Relaxed crystal structures

MgBeGe (P4/nmm), relaxed in r2SCAN:
{"group": "P4/nmm", "origin": 2, "cell": {"a": 3.853, "c": 6.24}, "sites": [["Mg", "2c", 0.25, 0.25, 0.3356], ["Be", "2a", 0.75, 0.25, 0], ["Ge", "2c", 0.25, 0.25, 0.7731]]}

CaZrBi (P4/nmm), relaxed in r2SCAN:
{"group": "P4/nmm", "origin": 2, "cell": {"a": 4.447, "c": 8.47}, "sites": [["Ca", "2c", 0.25, 0.25, 0.3398], ["Zr", "2a", 0.75, 0.25, 0], ["Bi", "2c", 0.25, 0.25, 0.7373]]}

CaTiBi (P4/nmm), relaxed in r2SCAN:
{"group": "P4/nmm", "origin": 2, "cell": {"a": 4.375, "c": 8.212}, "sites": [["Ca", "2c", 0.25, 0.25, 0.3369], ["Ti", "2a", 0.75, 0.25, 0], ["Bi", "2c", 0.25, 0.25, 0.7512]]}

CaSb2 (P4/nmm), relaxed in r2SCAN:
{"group": "P4/nmm", "origin": 2, "cell": {"a": 4.318, "c": 9.982}, "sites": [["Ca", "2c", 0.25, 0.25, 0.2415], ["Sb", "2a", 0.75, 0.25, 0], ["Sb", "2c", 0.25, 0.25, 0.5491]]}

CaSbTe (P4/nmm), relaxed in r2SCAN:
{"group": "P4/nmm", "origin": 2, "cell": {"a": 4.323, "c": 11.288}, "sites": [["Ca", "2c", 0.25, 0.25, 0.3685], ["Sb", "2a", 0.75, 0.25, 0], ["Te", "2c", 0.25, 0.25, 0.6511]]}
